Relaxed point defects in CaAl2O4 (P21/c)

Each is one defect in a periodic cell, named by the atoms that it adds and removes. Nearby atoms may have rearranged, and its site needn't be the most stable one. Unless it was free, the lattice is the bulk crystal's, which may come from another functional.

O in place of one Al atom (Al31Ca16O65, charge +1), loosely relaxed in r2SCAN:
112
Lattice="7.9356 -8.6038 -0.1322 -7.9356 -8.6038 0.1322 -7.2129 0 -10.1151" pbc="T T T"
O -5.789 -7.898 -9.887
O -4.963 -13.547 -9.758
O -5.079 -4.958 -9.736
O -13.522 -8.011 -9.605
O -3.556 -10.224 -9.514
O -5.802 -10.751 -9.431
O -11.335 -9.933 -9.413
O -6.076 -2.19 -9.375
O -4.84 -9.755 -9.111
Al -1.841 -9.394 -9.063
Al -9.71 -9.46 -8.96
Ca -7.363 -15.333 -8.78
Al -9.113 -12.402 -8.759
Al -12.922 -9.498 -8.835
Al -9.138 -3.788 -8.77
Al -5.764 -12.467 -8.681
Ca -7.421 -6.718 -8.741
Al -5.892 -3.796 -8.706
Ca -3.72 -6.63 -8.567
O -7.433 -12.882 -8.469
Ca -11.549 -6.603 -8.529
O -7.525 -4.335 -8.344
O -1.425 -10.804 -8.123
O -1.663 -7.946 -8.126
O -9.217 -10.821 -7.959
O -9.553 -7.983 -8.01
O -2.113 -4.975 -8.004
O -10.12 -4.929 -7.882
O -5.645 -15.039 -7.151
O -12.555 -9.08 -7.156
O -5.138 -12.208 -7.071
O -4.313 -8.887 -7.12
O -5.695 -6.449 -7.134
O -5.166 -3.617 -7.097
O 0.656 -8.723 -6.902
O -7.222 -8.796 -6.721
Ca -3.247 -2.181 -6.553
Ca 0.418 -11.06 -6.47
Ca -3.246 -10.799 -6.487
Al -0.946 -8.121 -6.512
Al 2.231 -8.048 -6.522
Al -8.841 -8.159 -6.394
Al -5.675 -8.049 -6.369
Al -1.862 -13.851 -6.313
Ca -7.51 -11.092 -6.283
Al -1.888 -5.258 -6.286
Al -5.107 -5.112 -6.162
Al -5.063 -13.72 -6.141
O -8.69 -6.533 -5.767
O -0.784 -6.528 -5.818
O -3.456 -14.275 -5.725
O -3.495 -5.659 -5.729
O -1.319 -12.356 -5.522
O -1.713 -9.294 -5.468
O -1.338 -3.751 -5.527
O -9.693 -9.268 -5.343
O 2.462 -7.902 -4.788
O -5.876 -13.452 -4.604
O -5.479 -7.897 -4.626
O -5.898 -4.84 -4.616
O -3.718 -11.572 -4.371
O 1.502 -10.674 -4.44
O -3.731 -2.893 -4.378
O -6.414 -10.68 -4.267
Al -2.088 -12.08 -3.954
Al -2.116 -3.47 -3.98
Al -5.338 -3.35 -3.852
Al -5.325 -11.962 -3.808
Al 1.683 -9.08 -3.753
Ca 0.31 -6.141 -3.79
Al -1.51 -9.114 -3.739
Ca -7.647 -6.146 -3.721
Ca -3.952 -14.985 -3.604
Al -9.461 -9.111 -3.614
Al -6.279 -9.072 -3.594
Ca -3.995 -6.368 -3.554
O 0.082 -8.478 -3.334
O -7.887 -8.441 -3.265
O -1.949 -13.574 -3.022
O -1.566 -10.714 -2.974
O -2.052 -4.95 -3.027
O -1.561 -2.116 -2.996
O -2.578 -8.051 -2.858
O 5.312 -8.096 -2.943
O 2.909 -12.316 -2.29
O 2.122 -6.4 -2.156
O -5.032 -12.303 -2.111
O 2.398 -9.287 -2.138
O -5.583 -9.238 -1.975
O -5.998 -6.372 -2.012
O 0.296 -4.252 -1.755
Ca 4.392 -10.671 -1.745
O 0.294 -12.708 -1.563
Al -1.317 -13.386 -1.368
Al 1.899 -13.389 -1.359
Ca -3.59 -10.661 -1.442
Ca 0.117 -10.337 -1.379
Al -1.338 -4.802 -1.413
Al 1.911 -4.825 -1.351
Ca 0.102 -1.897 -1.309
Al 2.472 -7.815 -1.17
Al -2.275 -7.693 -1.157
Al 5.648 -7.738 -1.249
Al -5.491 -7.749 -1.035
O -1.235 -15.017 -0.706
O -1.204 -6.393 -0.712
O -3.865 -7.273 -0.577
O 6.162 -9.272 -0.503
O 4.071 -7.563 -0.497
O -2.212 -12.272 -0.357
O -1.701 -9.196 -0.398
O -2.134 -3.621 -0.388

O in place of one Al atom (Al31Ca16O65, charge +3), loosely relaxed in r2SCAN:
112
Lattice="7.9356 -8.6038 -0.1322 -7.9356 -8.6038 0.1322 -7.2129 0 -10.1151" pbc="T T T"
O -5.791 -8.34 -9.824
O -4.958 -13.387 -9.744
O -5.096 -5.016 -9.691
O -13.545 -7.945 -9.582
O -11.358 -9.811 -9.466
O -6.007 -2.198 -9.425
O -6.164 -10.534 -9.294
Al -1.896 -9.092 -9.262
O -5.222 -9.496 -9.226
O -2.937 -10.552 -9.046
Al -9.717 -9.411 -8.961
Al -9.107 -3.811 -8.873
Ca -7.397 -15.224 -8.786
Al -9.122 -12.349 -8.794
Al -12.961 -9.443 -8.829
Al -5.796 -12.319 -8.68
Al -5.851 -3.776 -8.701
Ca -7.613 -6.576 -8.581
O -7.444 -12.797 -8.499
Ca -11.622 -6.574 -8.472
Ca -3.661 -6.56 -8.418
O -1.584 -10.757 -8.335
O -7.516 -4.183 -8.272
O -1.59 -7.872 -8.094
O -9.295 -10.792 -7.961
O -9.598 -7.947 -7.994
O -10.021 -4.986 -7.992
O -2.049 -4.97 -8.031
O -12.579 -9.056 -7.15
O -4.419 -8.785 -7.216
O -5.732 -15.041 -7.114
O -5.195 -12.154 -7.053
O -5.76 -6.397 -7.139
O -5.137 -3.597 -7.089
O 0.643 -8.84 -6.789
O -7.275 -8.768 -6.731
Ca -3.341 -10.681 -6.52
Al -0.92 -8.116 -6.479
Al 2.191 -8.057 -6.487
Ca -3.26 -2.147 -6.521
Al -1.867 -13.81 -6.382
Ca 0.55 -11.152 -6.39
Al -8.896 -8.129 -6.378
Al -5.753 -7.992 -6.374
Ca -7.532 -11.073 -6.291
Al -1.837 -5.25 -6.302
Al -5.105 -13.695 -6.162
Al -5.089 -5.091 -6.161
O -3.471 -14.264 -5.86
O -8.676 -6.479 -5.819
O -0.733 -6.514 -5.806
O -3.476 -5.719 -5.847
O -1.374 -12.284 -5.623
O -1.828 -9.21 -5.463
O -1.324 -3.741 -5.541
O -9.738 -9.224 -5.32
O 2.444 -7.908 -4.746
O -5.833 -13.486 -4.573
O -5.51 -7.905 -4.643
O -5.87 -4.844 -4.614
O -3.763 -11.553 -4.423
O 1.522 -10.713 -4.386
O -3.712 -2.959 -4.405
O -6.458 -10.694 -4.229
Al -2.13 -12.05 -4.031
Al -2.093 -3.489 -3.986
Al -5.339 -11.97 -3.791
Ca 0.383 -6.174 -3.805
Al -5.298 -3.37 -3.814
Ca -3.925 -14.966 -3.69
Al -1.538 -9.083 -3.74
Al 1.687 -9.113 -3.72
Ca -7.649 -6.107 -3.724
Al -9.493 -9.113 -3.596
Al -6.317 -9.07 -3.59
Ca -3.976 -6.37 -3.593
O 0.08 -8.506 -3.312
O -7.922 -8.405 -3.276
O -1.952 -13.552 -3.105
O -2.021 -4.99 -3.06
O -1.616 -10.703 -3.026
O -1.571 -2.123 -2.995
O 5.25 -8.101 -2.931
O -2.597 -8.039 -2.827
O -4.987 -12.333 -2.097
O 2.42 -9.404 -2.108
O -4.965 -3.745 -2.135
O -5.619 -9.234 -1.973
O 2.362 -6.52 -1.975
O -5.98 -6.364 -1.995
O 0.399 -4.421 -1.866
O 0.29 -12.74 -1.637
Ca 4.466 -10.777 -1.642
Ca -3.599 -10.61 -1.494
Al -1.247 -4.874 -1.481
Al 1.905 -13.376 -1.351
Al -1.357 -13.342 -1.437
Ca 0.02 -10.401 -1.427
Ca 0.152 -1.979 -1.356
Al 5.739 -7.759 -1.299
Al 2.007 -4.897 -1.326
Al 2.632 -8.002 -1.123
Al -2.268 -7.686 -1.134
Al -5.518 -7.755 -1.022
O -1.353 -14.94 -0.706
O -1.181 -6.407 -0.656
O 6.392 -9.209 -0.531
O -3.879 -7.286 -0.535
O -1.947 -3.621 -0.476
O -2.184 -12.192 -0.403
O -1.703 -9.19 -0.395
O 4.186 -7.995 -0.256

O in place of one Al atom (Al31Ca16O65, charge -1), loosely relaxed in r2SCAN:
112
Lattice="7.9356 -8.6038 -0.1322 -7.9356 -8.6038 0.1322 -7.2129 0 -10.1151" pbc="T T T"
O -5.102 -13.598 -9.714
O -3.446 -9.768 -9.669
O -5.05 -4.902 -9.718
O -13.507 -8.059 -9.58
O -11.349 -9.958 -9.423
O -5.677 -7.931 -9.437
O -6.039 -10.807 -9.344
O -6.104 -2.214 -9.331
Al -1.842 -9.398 -9.111
Al -9.733 -9.475 -8.934
Al -5.022 -9.433 -8.947
Ca -7.337 -15.369 -8.77
Al -12.923 -9.539 -8.806
Al -9.103 -3.789 -8.771
Al -9.158 -12.437 -8.731
Al -5.919 -12.419 -8.704
Ca -7.36 -6.77 -8.717
Ca -3.83 -6.621 -8.743
Al -5.879 -3.813 -8.651
Ca -11.601 -6.572 -8.517
O -7.537 -13.028 -8.368
O -7.509 -4.358 -8.296
O -1.385 -10.798 -8.156
O -1.751 -7.933 -8.144
O -9.636 -7.994 -7.98
O -2.258 -4.933 -7.975
O -9.239 -10.84 -7.947
O -10.129 -4.913 -7.912
O -4.619 -9.17 -7.208
O -5.646 -15.103 -7.12
O -5.207 -12.262 -7.079
O -12.589 -9.143 -7.125
O -5.146 -3.631 -7.069
O 0.601 -8.679 -6.979
O -5.617 -6.431 -7.023
O -7.282 -8.732 -6.677
Ca 0.414 -11.085 -6.615
Ca -3.249 -10.816 -6.52
Al -1.004 -8.106 -6.547
Al 2.192 -8.105 -6.501
Ca -3.283 -2.218 -6.476
Al -8.901 -8.139 -6.376
Al -1.889 -13.832 -6.333
Ca -7.497 -11.06 -6.318
Al -5.681 -8.067 -6.339
Al -1.932 -5.231 -6.272
Al -5.103 -13.747 -6.148
Al -5.096 -5.066 -6.032
O -3.477 -14.284 -5.757
O -0.812 -6.511 -5.848
O -8.741 -6.515 -5.749
O -1.356 -12.329 -5.57
O -1.759 -9.248 -5.459
O -3.48 -5.555 -5.549
O -1.343 -3.728 -5.513
O -9.707 -9.283 -5.33
O 1.496 -10.683 -4.804
O 2.434 -7.95 -4.764
O -5.869 -13.483 -4.576
O -5.482 -7.894 -4.592
O -5.923 -4.756 -4.508
O -3.712 -11.582 -4.394
O -6.396 -10.692 -4.277
O -3.744 -2.873 -4.309
Al -2.075 -12.066 -3.979
Al -2.146 -3.497 -3.954
Al -5.309 -11.975 -3.814
Al 1.646 -9.236 -3.835
Ca 0.289 -6.185 -3.833
Al -1.498 -9.098 -3.728
Ca -7.599 -6.161 -3.741
Al -5.391 -3.171 -3.667
Ca -3.915 -15.072 -3.636
Al -9.43 -9.184 -3.61
Al -6.253 -9.092 -3.576
Ca -4.045 -6.217 -3.4
O 0.119 -8.498 -3.34
O -7.87 -8.5 -3.229
O -1.928 -13.558 -3.044
O -1.564 -10.707 -2.98
O 5.375 -8.115 -2.993
O -1.961 -4.984 -3.023
O -1.541 -2.162 -2.962
O -2.552 -8.022 -2.834
O 2.289 -10.187 -2.508
O 2.247 -6.319 -2.204
O -4.994 -12.256 -2.105
O -4.812 -4.055 -2.145
O -5.546 -9.283 -1.963
O -6.092 -6.47 -1.962
O 0.37 -4.306 -1.781
O 0.354 -12.696 -1.676
Ca 4.305 -10.731 -1.604
O 3.007 -7.424 -1.625
Ca -3.53 -10.635 -1.454
Al -1.263 -13.339 -1.405
Al 5.774 -7.65 -1.367
Al -1.269 -4.818 -1.412
Al 1.9 -13.469 -1.34
Ca 0.205 -10.332 -1.287
Al 1.985 -4.752 -1.305
Ca 0.047 -1.909 -1.267
Al -2.275 -7.676 -1.129
Al -5.492 -7.806 -1.012
O 4.167 -6.826 -0.945
O -1.134 -14.96 -0.729
O -1.208 -6.383 -0.664
O -3.883 -7.245 -0.582
O 6.247 -9.105 -0.505
O -2.166 -12.27 -0.351
O -1.728 -9.179 -0.366
O -1.988 -3.582 -0.391

O in place of one Al atom (Al31Ca16O65, charge -3), loosely relaxed in r2SCAN:
112
Lattice="7.9356 -8.6038 -0.1322 -7.9356 -8.6038 0.1322 -7.2129 0 -10.1151" pbc="T T T"
O -5.073 -13.606 -9.757
O -5.208 -4.967 -9.784
O -3.43 -9.986 -9.568
O -13.448 -8.056 -9.58
O -6.071 -10.843 -9.361
O -11.316 -9.989 -9.399
O -5.676 -8.016 -9.448
O -6.091 -2.185 -9.34
Al -1.833 -9.412 -9.135
Ca -3.805 -6.566 -8.96
Al -9.694 -9.47 -8.945
Al -5.006 -9.498 -8.942
Ca -7.321 -15.435 -8.764
Al -12.894 -9.544 -8.8
Ca -7.265 -6.722 -8.833
Al -5.896 -12.451 -8.726
Al -9.106 -12.439 -8.729
Al -9.183 -3.788 -8.736
Al -5.937 -3.812 -8.726
Ca -11.584 -6.566 -8.54
O -7.506 -13.078 -8.362
O -7.565 -4.34 -8.316
O -1.749 -7.951 -8.157
O -1.352 -10.787 -8.121
O -9.174 -10.833 -7.965
O -9.62 -7.993 -7.987
O -2.262 -4.888 -7.993
O -2.259 -13.494 -7.946
O -4.654 -9.242 -7.194
O -5.58 -15.123 -7.134
O -5.141 -12.302 -7.132
O -12.573 -9.158 -7.119
O -5.636 -6.453 -7.054
O -5.176 -3.651 -7.137
O 0.613 -8.668 -6.987
Ca 0.416 -11.116 -6.621
Ca -3.241 -10.854 -6.556
O -7.283 -8.759 -6.631
Al -1.012 -8.122 -6.567
Al 2.212 -8.115 -6.493
Ca -3.264 -2.244 -6.51
Al -8.891 -8.134 -6.375
Al -5.675 -8.083 -6.363
Ca -7.45 -11.1 -6.293
Al -1.949 -5.228 -6.295
Al -1.941 -13.849 -6.242
Al -5.092 -13.757 -6.131
Al -5.122 -5.076 -6.086
O -0.849 -6.52 -5.899
O -8.753 -6.516 -5.729
O -3.505 -14.259 -5.591
O -3.505 -5.534 -5.583
O -1.364 -12.335 -5.523
O -1.776 -9.262 -5.478
O -1.363 -3.716 -5.536
O -9.731 -9.269 -5.339
O 1.51 -10.663 -4.833
O 2.406 -7.957 -4.765
O -6.031 -13.37 -4.705
O -5.415 -7.899 -4.622
O -5.945 -4.738 -4.555
O -3.76 -11.581 -4.393
O -6.419 -10.657 -4.261
O -3.743 -2.861 -4.349
Al -2.134 -12.085 -3.952
Al -2.137 -3.45 -3.963
Al -5.37 -11.982 -3.827
Al 1.624 -9.225 -3.828
Ca 0.251 -6.221 -3.826
Al -1.553 -9.119 -3.744
Ca -7.668 -6.107 -3.697
Al -5.385 -3.155 -3.702
Al -9.446 -9.118 -3.616
Al -6.241 -9.051 -3.605
Ca -4.043 -6.179 -3.441
Ca -4.138 -15.068 -3.316
O 0.065 -8.588 -3.346
O -7.856 -8.454 -3.288
O -1.907 -13.55 -3.015
O -1.654 -10.708 -2.962
O 5.397 -8.064 -2.97
O -1.971 -4.932 -3.027
O -1.552 -2.108 -2.978
O -2.566 -7.983 -2.872
O 2.28 -10.193 -2.518
O 1.837 -6.301 -2.371
O -4.804 -4.044 -2.195
O -5.064 -12.305 -2.126
O -5.555 -9.27 -1.973
O -6.043 -6.464 -2.002
O 0.372 -12.707 -1.715
Ca 4.307 -10.654 -1.599
O 0.254 -4.074 -1.608
Al 1.924 -13.461 -1.377
Al -1.228 -13.405 -1.384
Ca -3.573 -10.737 -1.427
Al 1.829 -4.881 -1.423
Al -1.334 -4.75 -1.386
Ca 0.189 -10.329 -1.31
Al 5.756 -7.624 -1.296
Ca 0.129 -1.812 -1.317
Al -2.265 -7.666 -1.165
O 4.37 -6.292 -1.096
Al -5.47 -7.792 -1.028
O -0.931 -15.033 -0.768
O -1.222 -6.356 -0.706
O 4.074 -7.742 -0.641
O -3.864 -7.255 -0.582
O 6.345 -9.136 -0.479
O -1.727 -9.168 -0.392
O -2.096 -12.283 -0.346
O -2.22 -3.659 -0.339

O in place of one Al atom (Al31Ca16O65, charge -5), relaxed in r2SCAN:
112
Lattice="7.9356 -8.6038 -0.1322 -7.9356 -8.6038 0.1322 -7.2129 0 -10.1151" pbc="T T T"
O -5.107 -13.616 -9.789
O -5.207 -5.012 -9.803
O -13.318 -8.06 -9.55
O -5.531 -8.098 -9.459
O -11.253 -10.008 -9.351
Ca -3.621 -6.697 -9.425
O -5.976 -2.225 -9.395
O -6.191 -10.885 -9.329
Al -1.898 -9.34 -9.243
O -3.473 -10.399 -9.146
Ca -7.326 -15.619 -8.957
Al -9.647 -9.445 -8.907
Ca -7.076 -6.696 -8.942
Al -12.837 -9.563 -8.781
Al -5.035 -9.619 -8.844
Al -9.152 -3.715 -8.758
Al -5.967 -12.514 -8.736
Al -9.097 -12.423 -8.738
Al -5.899 -3.831 -8.735
Ca -11.576 -6.493 -8.53
O -7.556 -13.198 -8.41
O -7.542 -4.35 -8.397
O -1.193 -10.699 -8.198
O -1.881 -7.935 -8.116
O -2.314 -4.803 -7.992
O -2.232 -13.414 -7.946
O -9.104 -10.815 -7.949
O -9.685 -7.978 -7.935
O -4.698 -0.627 -7.206
O -5.564 -15.148 -7.138
O -5.227 -12.341 -7.143
O -4.837 -9.36 -7.082
O -5.207 -3.659 -7.124
O 0.573 -8.625 -6.973
O -5.731 -6.465 -7.014
Ca 0.459 -11.069 -6.666
Ca -3.203 -10.852 -6.737
O -7.354 -8.739 -6.576
Al -1.063 -8.083 -6.581
Al 2.182 -8.117 -6.479
Ca -3.253 -2.275 -6.499
Ca -7.41 -11.056 -6.297
Al -8.942 -8.086 -6.327
Al -5.737 -8.083 -6.318
Al -1.99 -5.206 -6.306
Al -1.92 -13.797 -6.24
Al -5.102 -13.774 -6.135
Al -5.174 -5.094 -6.078
O -0.893 -6.491 -5.861
O -8.788 -6.485 -5.65
O -3.497 -14.233 -5.631
O -1.352 -12.255 -5.579
O -3.544 -5.515 -5.586
O -1.823 -9.222 -5.486
O -1.403 -3.688 -5.518
O -9.779 -9.243 -5.303
O 1.503 -10.631 -4.832
O -6.004 -13.372 -4.686
O 2.357 -7.922 -4.743
O -5.402 -7.906 -4.594
O -3.771 -11.545 -4.491
O -5.983 -4.738 -4.543
O -3.793 -2.863 -4.336
O -6.421 -10.65 -4.244
Al -2.144 -12.007 -4.021
Al -5.339 -11.953 -3.859
Al -2.179 -3.418 -3.935
Al 1.578 -9.207 -3.804
Al -1.593 -9.063 -3.764
Ca 0.362 -6.248 -3.844
Al -5.44 -3.164 -3.683
Al -9.46 -9.113 -3.582
Al -6.221 -9.048 -3.573
Ca -7.803 -6.114 -3.482
O 0.023 -8.528 -3.373
Ca -4.074 -6.143 -3.448
O -7.844 -8.506 -3.256
Ca -3.995 -14.947 -3.229
O -1.973 -13.485 -3.126
O -1.712 -10.648 -2.986
O -2.003 -4.91 -3.02
O -1.599 -2.091 -2.931
O -2.488 -16.598 -2.834
O -2.589 -7.95 -2.847
O 2.16 -10.214 -2.491
O 1.943 -6.286 -2.302
O -5.035 -12.264 -2.151
O -4.885 -4.044 -2.17
O -5.498 -9.267 -1.952
O -5.971 -6.492 -2.016
O 0.243 -12.811 -1.794
O 0.272 -4.04 -1.647
Al -1.54 -13.581 -1.368
Al 1.811 -13.49 -1.402
Ca -3.556 -10.713 -1.401
Ca 4.089 -10.673 -1.413
Al 1.844 -4.816 -1.442
Al -1.318 -4.71 -1.409
Ca 0.042 -10.548 -1.294
Ca 0.126 -1.735 -1.288
Al -2.224 -7.629 -1.156
Al 5.775 -7.63 -1.235
O -0.684 -15.126 -1.014
O -3.065 -14.605 -0.961
Al -5.394 -7.783 -1.013
O -1.154 -6.325 -0.745
O 4.408 -8.531 -0.502
O -3.804 -7.22 -0.542
O -2 -12.145 -0.356
O -1.685 -9.115 -0.355
O -2.21 -3.629 -0.363
O 6.768 -8.941 -0.218

O in place of one Al atom (Al31Ca16O65, charge +2, atomic moments summing to 0.8 μB), loosely relaxed in r2SCAN:
112
Lattice="7.9356 -8.6038 -0.1322 -7.9356 -8.6038 0.1322 -7.2129 0 -10.1151" pbc="T T T"
O -5.805 -8.306 -9.822
O -4.976 -13.401 -9.748
O -5.096 -5.001 -9.7
O -13.52 -7.962 -9.588
O -11.354 -9.896 -9.425
O -6.038 -2.192 -9.419
O -6.179 -10.562 -9.319
Al -1.904 -9.084 -9.267
O -5.226 -9.487 -9.199
O -2.948 -10.545 -9.031
Al -9.732 -9.44 -8.96
Al -9.103 -3.826 -8.871
Ca -7.369 -15.231 -8.808
Al -9.112 -12.358 -8.786
Al -12.936 -9.468 -8.836
Al -5.812 -12.3 -8.707
Al -5.859 -3.772 -8.705
Ca -7.574 -6.629 -8.608
O -7.445 -12.843 -8.493
Ca -11.61 -6.579 -8.516
Ca -3.67 -6.551 -8.42
O -1.578 -10.761 -8.349
O -7.515 -4.209 -8.269
O -1.581 -7.871 -8.092
O -9.255 -10.799 -7.951
O -9.588 -7.965 -8.001
O -10.036 -4.982 -7.988
O -2.069 -4.958 -8.018
O -12.579 -9.066 -7.15
O -4.357 -8.724 -7.159
O -5.724 -15.045 -7.122
O -5.201 -12.153 -7.07
O -5.756 -6.385 -7.134
O -5.142 -3.59 -7.092
O 0.651 -8.838 -6.791
O -7.266 -8.759 -6.714
Ca -3.247 -2.155 -6.558
Ca -3.322 -10.708 -6.535
Al -0.913 -8.123 -6.477
Al 2.199 -8.058 -6.495
Al -1.869 -13.814 -6.381
Ca 0.552 -11.148 -6.384
Al -8.893 -8.138 -6.378
Ca -7.522 -11.067 -6.31
Al -5.755 -7.971 -6.343
Al -1.84 -5.251 -6.294
Al -5.105 -13.69 -6.176
Al -5.088 -5.081 -6.157
O -3.475 -14.259 -5.854
O -8.687 -6.487 -5.815
O -0.739 -6.519 -5.8
O -3.479 -5.719 -5.83
O -1.362 -12.295 -5.612
O -1.812 -9.226 -5.466
O -1.314 -3.744 -5.533
O -9.745 -9.233 -5.324
O 2.443 -7.904 -4.753
O -5.838 -13.479 -4.585
O -5.521 -7.875 -4.612
O -5.879 -4.831 -4.616
O -3.765 -11.551 -4.437
O 1.527 -10.708 -4.39
O -3.715 -2.96 -4.423
O -6.456 -10.686 -4.229
Al -2.134 -12.046 -4.029
Al -2.099 -3.484 -3.987
Al -5.338 -11.965 -3.798
Ca 0.386 -6.182 -3.81
Al -5.296 -3.365 -3.813
Ca -3.941 -14.957 -3.685
Al -1.532 -9.09 -3.742
Al 1.698 -9.111 -3.719
Ca -7.639 -6.13 -3.729
Al -9.504 -9.115 -3.6
Al -6.32 -9.06 -3.584
Ca -3.987 -6.367 -3.558
O 0.089 -8.516 -3.304
O -7.934 -8.426 -3.257
O -1.971 -13.546 -3.097
O -2.019 -4.983 -3.06
O -1.619 -10.705 -3.014
O -1.592 -2.122 -2.986
O 5.252 -8.085 -2.941
O -2.578 -8.024 -2.84
O -4.983 -12.338 -2.109
O 2.448 -9.391 -2.122
O -4.961 -3.757 -2.138
O -5.608 -9.224 -1.97
O 2.351 -6.522 -1.978
O -6.019 -6.366 -1.998
O 0.397 -4.412 -1.877
O 0.286 -12.728 -1.652
Ca 4.451 -10.776 -1.622
Ca -3.61 -10.617 -1.45
Al -1.244 -4.875 -1.48
Al 1.89 -13.379 -1.357
Al -1.353 -13.336 -1.438
Ca 0.023 -10.387 -1.398
Ca 0.149 -1.962 -1.352
Al 5.729 -7.758 -1.304
Al 2.005 -4.895 -1.334
Al 2.603 -8.002 -1.101
Al -2.285 -7.674 -1.135
Al -5.492 -7.735 -1.026
O -1.348 -14.942 -0.72
O -1.168 -6.411 -0.665
O -3.873 -7.224 -0.572
O 6.382 -9.21 -0.536
O -1.951 -3.626 -0.474
O -2.185 -12.201 -0.393
O -1.733 -9.187 -0.401
O 4.179 -7.971 -0.26

O in place of one Al atom (Al31Ca16O65, charge -2, atomic moments summing to 0.9 μB), loosely relaxed in r2SCAN:
112
Lattice="7.9356 -8.6038 -0.1322 -7.9356 -8.6038 0.1322 -7.2129 0 -10.1151" pbc="T T T"
O -5.094 -13.609 -9.745
O -5.194 -5.011 -9.721
O -3.417 -9.854 -9.64
O -13.485 -8.06 -9.575
O -5.638 -7.966 -9.479
O -6.036 -10.816 -9.374
O -11.339 -9.986 -9.417
O -6.1 -2.216 -9.337
Al -1.82 -9.421 -9.101
Al -4.996 -9.458 -8.964
Al -9.72 -9.483 -8.943
Ca -7.325 -15.385 -8.78
Al -12.916 -9.552 -8.812
Ca -7.278 -6.73 -8.82
Al -9.151 -3.804 -8.752
Al -9.13 -12.444 -8.738
Al -5.901 -12.426 -8.734
Ca -3.863 -6.605 -8.659
Al -5.92 -3.831 -8.693
Ca -11.598 -6.59 -8.535
O -7.513 -13.041 -8.371
O -7.55 -4.349 -8.282
O -1.385 -10.814 -8.127
O -1.768 -7.959 -8.128
O -9.213 -10.846 -7.958
O -9.639 -8.007 -7.984
O -2.243 -4.922 -7.981
O -10.176 -4.922 -7.881
O -4.642 -9.18 -7.213
O -5.623 -15.112 -7.144
O -5.166 -12.268 -7.127
O -12.587 -9.158 -7.132
O -5.157 -3.661 -7.109
O 0.6 -8.679 -7.002
O -5.675 -6.458 -7.007
Ca 0.405 -11.106 -6.62
O -7.305 -8.786 -6.628
Ca -3.256 -10.823 -6.53
Al -1.005 -8.114 -6.546
Al 2.192 -8.113 -6.52
Ca -3.282 -2.235 -6.495
Al -8.912 -8.143 -6.375
Al -1.922 -13.845 -6.304
Ca -7.474 -11.115 -6.305
Al -5.712 -8.096 -6.33
Al -1.935 -5.238 -6.275
Al -5.103 -13.743 -6.165
Al -5.127 -5.077 -6.05
O -0.823 -6.519 -5.858
O -3.5 -14.274 -5.696
O -8.755 -6.519 -5.743
O -1.382 -12.324 -5.574
O -3.504 -5.584 -5.6
O -1.766 -9.261 -5.466
O -1.365 -3.724 -5.524
O -9.767 -9.252 -5.32
O 1.492 -10.68 -4.816
O 2.405 -7.968 -4.792
O -5.966 -13.412 -4.674
O -5.473 -7.91 -4.591
O -5.935 -4.746 -4.523
O -3.754 -11.586 -4.389
O -6.44 -10.681 -4.251
O -3.746 -2.884 -4.337
Al -2.111 -12.074 -3.985
Al -2.143 -3.479 -3.954
Al -5.361 -11.984 -3.81
Al 1.634 -9.231 -3.833
Ca 0.307 -6.205 -3.802
Al -1.532 -9.116 -3.733
Ca -7.645 -6.122 -3.726
Al -5.39 -3.158 -3.681
Ca -4.053 -15.095 -3.556
Al -9.478 -9.151 -3.601
Al -6.291 -9.074 -3.578
Ca -4.049 -6.204 -3.422
O 0.086 -8.562 -3.332
O -7.908 -8.464 -3.247
O -1.87 -13.556 -3.075
O -1.62 -10.718 -2.974
O -1.973 -4.965 -3.027
O -1.558 -2.139 -2.963
O 5.327 -8.121 -2.924
O -2.578 -8.017 -2.856
O 2.307 -10.184 -2.521
O 2.01 -6.384 -2.36
O -4.802 -4.054 -2.172
O -5.057 -12.288 -2.108
O -5.598 -9.289 -1.955
O -6.074 -6.469 -1.989
O 0.379 -12.676 -1.708
O 0.335 -4.247 -1.686
Ca 4.314 -10.725 -1.595
Al 1.912 -13.466 -1.367
Al -1.23 -13.352 -1.431
Ca -3.57 -10.708 -1.446
Al 1.971 -4.945 -1.369
Al -1.292 -4.806 -1.403
Ca 0.204 -10.312 -1.312
Al 5.867 -7.689 -1.323
O 4.007 -5.96 -1.328
Ca 0.134 -1.951 -1.315
Al -2.287 -7.69 -1.151
Al -5.502 -7.804 -1.021
O -0.997 -14.984 -0.811
O -1.228 -6.393 -0.692
O -3.889 -7.268 -0.588
O 4.317 -7.11 -0.558
O 6.335 -9.141 -0.458
O -2.125 -12.29 -0.359
O -1.733 -9.188 -0.383
O -2.096 -3.635 -0.367
